Relaxed surfaces of V3Se4 (C2/m)

Miller indices refer to the conventional cell with roughly a = 13.2 Å, b = 3.5 Å, c = 6.2 Å, beta = 116.2°. A slab's termination, or an adsorbate's site, needn't be the most stable one. Unless it was free, the lattice is the bulk crystal's, which may come from another functional.

A (20-1) slab (16 Se and 12 V atoms), relaxed in RPBE:
28
Lattice="7.1483 0 0 1.7002 6.9115 0 0 0 23.4777" pbc="T T F"
Se 3.51 5.848 7.255
Se 7.084 5.848 7.255
Se 3.564 2.292 7.67
Se 7.138 2.292 7.67
V 1.777 4.076 7.917
V 5.352 4.076 7.917
V 1.703 6.872 8.908
V 5.277 6.872 8.908
V 3.538 2.844 10.17
V 7.112 2.844 10.17
Se 1.739 4.651 10.252
Se 5.313 4.651 10.252
Se 1.774 0.944 10.583
Se 5.348 0.944 10.583
Se 3.568 2.845 12.895
Se 7.142 2.845 12.895
Se 1.729 6.05 13.226
Se 5.303 6.05 13.226
V 1.804 0.945 13.308
V 5.378 0.945 13.308
V 1.765 3.829 14.57
V 5.339 3.829 14.57
V 1.69 6.625 15.561
V 5.264 6.625 15.561
Se 1.778 1.497 15.808
Se 5.352 1.497 15.808
Se 3.532 4.853 16.222
Se 7.106 4.853 16.222

A (20-1) slab with H added as an adsorbate (1 H, 16 Se and 12 V atoms, net moment 0.3 μB), relaxed in RPBE with the first 14 atoms held:
29
Lattice="1.7002 6.9115 0 -7.1483 0 0 0 0 23.4777" pbc="T T F"
Se -3.638 5.848 6.005
Se -0.064 5.848 6.005
Se -3.585 2.292 6.42
Se -0.011 2.292 6.42
V -5.371 4.076 6.667
V -1.797 4.076 6.667
V -5.446 6.872 7.658
V -1.871 6.872 7.658
V -3.61 2.844 8.92
V -0.036 2.844 8.92
Se -5.41 4.651 9.002
Se -1.836 4.651 9.002
Se -5.374 0.944 9.333
Se -1.8 0.944 9.333
Se -3.583 2.845 11.639
Se -0.015 2.823 11.637
Se -1.87 6.035 11.97
Se -5.437 6.06 11.979
V -5.327 0.94 12.066
V -1.814 0.932 12.073
V -5.393 3.807 13.293
V -1.812 3.858 13.333
V -5.453 6.611 14.313
V -1.838 6.668 14.38
Se -5.363 1.496 14.537
Se -1.772 1.513 14.556
Se -3.643 4.829 14.949
Se -0.022 4.838 14.972
H -1.934 6.672 16.047
